Relaxed structures from a DFT study of SiBr4 adsorbed on Si-terminated Mo5Si3(110)

They can include metastable forms and reference structures, such as a clean host or a free molecule. Learned potentials proposed many of the starting structures, and made any amorphous part.

A slab (Br4Mo30Si25), relaxed in rev-vdW-DF2 with the first 21 atoms held:
59
Lattice="10.0396 0 0 -0.743 10.012 0 0 0 25" pbc="T T F"
Si 9.141 0.834 6
Si 7.344 2.503 6
Si 5.547 4.172 6
Si 3.75 5.84 6
Si 1.953 7.509 6
Si 0.156 9.178 6
Mo 6.842 0.161 7.01
Mo 1.4 1.508 7.01
Mo 3.248 3.498 7.01
Mo 7.846 4.845 7.01
Mo -0.346 6.835 7.01
Mo 4.251 8.183 7.01
Si 4.121 0.834 7.129
Si 0.527 4.172 7.129
Si 6.973 7.509 7.129
Mo 8.93 2.409 8.058
Mo 5.758 2.597 8.058
Mo 5.335 5.746 8.058
Mo 2.164 5.935 8.058
Mo 1.741 9.083 8.058
Mo 8.61 9.272 8.058
Mo 5.005 0.014 9.447
Si 0.777 0.83 9.377
Si 7.462 0.828 9.391
Mo 3.233 1.66 9.406
Mo 1.408 3.353 9.428
Si 3.877 4.17 9.378
Si 7.214 4.173 9.377
Mo -0.356 4.991 9.428
Mo 7.858 6.687 9.41
Si 0.277 7.514 9.377
Si 3.631 7.515 9.39
Mo 6.085 8.334 9.437
Mo 8.943 2.421 10.723
Mo 5.761 2.572 10.739
Mo 5.333 5.766 10.738
Mo 2.15 5.918 10.725
Mo 1.765 9.085 10.738
Mo 8.587 9.274 10.738
Mo 1.401 1.514 11.725
Mo 3.242 3.497 11.726
Mo 7.854 4.861 11.72
Mo -0.359 6.825 11.721
Mo 6.85 0.164 11.839
Si 4.056 0.894 11.771
Si 0.53 4.168 11.85
Si 7 7.483 11.77
Mo 4.252 8.173 11.821
Si 5.547 4.169 12.748
Si 0.156 9.174 12.749
Si 9.168 0.859 12.787
Si 7.379 2.546 12.771
Si 3.728 5.816 12.789
Si 1.92 7.475 12.77
Br 4.885 9.494 14.19
Br 7.447 6.968 15.247
Si 6.169 8.602 16.012
Br 8.12 0.276 16.795
Br 4.691 7.879 17.502

A slab (Br4Mo30Si25), relaxed in rev-vdW-DF2 with the first 21 atoms held:
59
Lattice="10.0396 0 0 -0.743 10.012 0 0 0 25" pbc="T T F"
Si 9.141 0.834 6
Si 7.344 2.503 6
Si 5.547 4.172 6
Si 3.75 5.84 6
Si 1.953 7.509 6
Si 0.156 9.178 6
Mo 6.842 0.161 7.01
Mo 1.4 1.508 7.01
Mo 3.248 3.498 7.01
Mo 7.846 4.845 7.01
Mo -0.346 6.835 7.01
Mo 4.251 8.183 7.01
Si 4.121 0.834 7.129
Si 0.527 4.172 7.129
Si 6.973 7.509 7.129
Mo 8.93 2.409 8.058
Mo 5.758 2.597 8.058
Mo 5.335 5.746 8.058
Mo 2.164 5.935 8.058
Mo 1.741 9.083 8.058
Mo 8.61 9.272 8.058
Mo 5.002 0.016 9.433
Si 0.776 0.836 9.377
Si 7.467 0.832 9.377
Mo 3.24 1.652 9.433
Mo 1.408 3.353 9.431
Si 3.87 4.172 9.376
Si 7.223 4.174 9.377
Mo -0.354 4.989 9.432
Mo 7.854 6.691 9.432
Si 0.279 7.506 9.376
Si 3.628 7.509 9.377
Mo 6.091 8.327 9.431
Mo 8.945 2.425 10.727
Mo 5.738 2.577 10.717
Mo 5.353 5.761 10.725
Mo 2.149 5.918 10.727
Mo 1.761 9.104 10.722
Mo 8.595 9.254 10.723
Mo 6.841 0.16 11.738
Mo 1.401 1.509 11.734
Mo 3.247 3.496 11.733
Mo 7.846 4.845 11.737
Mo -0.346 6.836 11.733
Mo 4.253 8.186 11.736
Si 0.528 4.171 11.843
Si 6.968 7.513 11.842
Si 4.121 0.835 11.855
Si 7.334 2.501 12.748
Si 9.141 0.829 12.756
Si 5.544 4.164 12.755
Si 3.754 5.842 12.756
Si 1.953 7.513 12.754
Si 0.16 9.179 12.754
Br 8.371 6.144 15.415
Br 1.576 4.568 15.578
Br 8.648 2.66 16.329
Si 9.604 4.651 16.498
Br -0.274 5.224 18.626

A slab (Br4Mo30Si25), relaxed in rev-vdW-DF2 with the first 21 atoms held:
59
Lattice="10.0396 0 0 -0.743 10.012 0 0 0 25" pbc="T T F"
Si 9.141 0.834 6
Si 7.344 2.503 6
Si 5.547 4.172 6
Si 3.75 5.84 6
Si 1.953 7.509 6
Si 0.156 9.178 6
Mo 6.842 0.161 7.01
Mo 1.4 1.508 7.01
Mo 3.248 3.498 7.01
Mo 7.846 4.845 7.01
Mo -0.346 6.835 7.01
Mo 4.251 8.183 7.01
Si 4.121 0.834 7.129
Si 0.527 4.172 7.129
Si 6.973 7.509 7.129
Mo 8.93 2.409 8.058
Mo 5.758 2.597 8.058
Mo 5.335 5.746 8.058
Mo 2.164 5.935 8.058
Mo 1.741 9.083 8.058
Mo 8.61 9.272 8.058
Mo 5.007 0.012 9.41
Si 0.78 0.84 9.39
Si 7.466 0.84 9.377
Mo 3.234 1.659 9.437
Mo 1.411 3.352 9.447
Si 3.868 4.165 9.391
Si 7.222 4.168 9.378
Mo -0.362 4.998 9.405
Mo 7.853 6.69 9.428
Si 0.283 7.507 9.378
Si 3.62 7.51 9.377
Mo 6.089 8.328 9.428
Mo 8.954 2.41 10.738
Mo 5.736 2.6 10.739
Mo 5.349 5.758 10.724
Mo 2.167 5.909 10.739
Mo 1.738 9.103 10.738
Mo 8.596 9.255 10.725
Mo 6.829 0.149 11.721
Mo 7.847 4.851 11.725
Mo -0.352 6.834 11.726
Mo 4.261 8.199 11.72
Si 4.149 0.809 11.769
Mo 1.4 1.498 11.822
Mo 3.256 3.501 11.839
Si 0.462 4.232 11.771
Si 6.975 7.505 11.85
Si 7.344 2.499 12.748
Si 1.953 7.506 12.748
Si 9.108 0.8 12.77
Si 5.574 4.196 12.788
Si 3.784 5.883 12.771
Si 0.134 9.153 12.789
Br 2.034 2.818 14.187
Br 4.603 0.295 15.236
Si 3.318 1.921 16.009
Br 4.522 3.607 16.801
Br 1.838 1.188 17.492

A slab (Br4Mo30Si25), relaxed in rev-vdW-DF2 with the first 21 atoms held:
59
Lattice="10.0396 0 0 -0.743 10.012 0 0 0 25" pbc="T T F"
Si 9.141 0.834 6
Si 7.344 2.503 6
Si 5.547 4.172 6
Si 3.75 5.84 6
Si 1.953 7.509 6
Si 0.156 9.178 6
Mo 6.842 0.161 7.01
Mo 1.4 1.508 7.01
Mo 3.248 3.498 7.01
Mo 7.846 4.845 7.01
Mo -0.346 6.835 7.01
Mo 4.251 8.183 7.01
Si 4.121 0.834 7.129
Si 0.527 4.172 7.129
Si 6.973 7.509 7.129
Mo 8.93 2.409 8.058
Mo 5.758 2.597 8.058
Mo 5.335 5.746 8.058
Mo 2.164 5.935 8.058
Mo 1.741 9.083 8.058
Mo 8.61 9.272 8.058
Mo 5.002 0.016 9.432
Si 0.777 0.835 9.377
Si 7.466 0.832 9.377
Mo 3.24 1.653 9.431
Mo 1.409 3.354 9.433
Si 3.874 4.17 9.377
Si 7.22 4.175 9.376
Mo -0.354 4.99 9.433
Mo 7.854 6.691 9.431
Si 0.278 7.508 9.377
Si 3.629 7.509 9.376
Mo 6.092 8.327 9.431
Mo 8.949 2.431 10.717
Mo 5.744 2.579 10.725
Mo 5.351 5.762 10.727
Mo 2.145 5.913 10.722
Mo 1.758 9.099 10.723
Mo 8.595 9.255 10.727
Mo 6.843 0.161 11.736
Mo 1.401 1.509 11.738
Mo 3.245 3.497 11.736
Mo 7.848 4.847 11.733
Mo -0.347 6.835 11.734
Mo 4.251 8.182 11.733
Si 4.117 0.838 11.841
Si 6.974 7.508 11.843
Si 0.526 4.172 11.855
Si 9.143 0.845 12.748
Si 7.351 2.507 12.755
Si 5.545 4.168 12.757
Si 3.746 5.84 12.754
Si 1.952 7.504 12.754
Si 0.161 9.178 12.756
Br 4.837 9.556 15.413
Br 6.655 6.441 15.577
Br 8.33 9.545 16.332
Si 6.418 8.441 16.498
Br 5.856 8.235 18.625

A slab (Br4Mo30Si25), relaxed in rev-vdW-DF2 with the first 21 atoms held:
59
Lattice="10.0396 0 0 -0.743 10.012 0 0 0 25" pbc="T T F"
Si 9.141 0.834 6
Si 7.344 2.503 6
Si 5.547 4.172 6
Si 3.75 5.84 6
Si 1.953 7.509 6
Si 0.156 9.178 6
Mo 6.842 0.161 7.01
Mo 1.4 1.508 7.01
Mo 3.248 3.498 7.01
Mo 7.846 4.845 7.01
Mo -0.346 6.835 7.01
Mo 4.251 8.183 7.01
Si 4.121 0.834 7.129
Si 0.527 4.172 7.129
Si 6.973 7.509 7.129
Mo 8.93 2.409 8.058
Mo 5.758 2.597 8.058
Mo 5.335 5.746 8.058
Mo 2.164 5.935 8.058
Mo 1.741 9.083 8.058
Mo 8.61 9.272 8.058
Mo 5.003 0.016 9.433
Si 0.774 0.838 9.376
Si 7.468 0.832 9.377
Mo 3.24 1.652 9.433
Mo 1.409 3.354 9.431
Si 3.872 4.17 9.377
Si 7.223 4.172 9.376
Mo -0.353 4.99 9.432
Mo 7.853 6.691 9.432
Si 0.277 7.506 9.377
Si 3.629 7.51 9.378
Mo 6.091 8.328 9.431
Mo 8.946 2.425 10.727
Mo 5.739 2.576 10.722
Mo 5.353 5.762 10.723
Mo 2.149 5.918 10.727
Mo 1.76 9.105 10.717
Mo 8.595 9.253 10.725
Mo 6.839 0.159 11.736
Mo 1.403 1.509 11.733
Mo 3.247 3.497 11.734
Mo 7.845 4.845 11.734
Mo -0.345 6.835 11.737
Mo 4.252 8.184 11.738
Si 0.528 4.171 11.843
Si 6.968 7.513 11.842
Si 4.121 0.835 11.855
Si 1.955 7.519 12.748
Si 9.139 0.83 12.756
Si 7.34 2.502 12.754
Si 5.546 4.167 12.754
Si 3.755 5.841 12.756
Si 0.163 9.181 12.755
Br 8.446 6.206 15.412
Br 0.214 3.084 15.576
Br 1.902 6.183 16.322
Si -0.014 5.086 16.495
Br 9.469 4.885 18.624
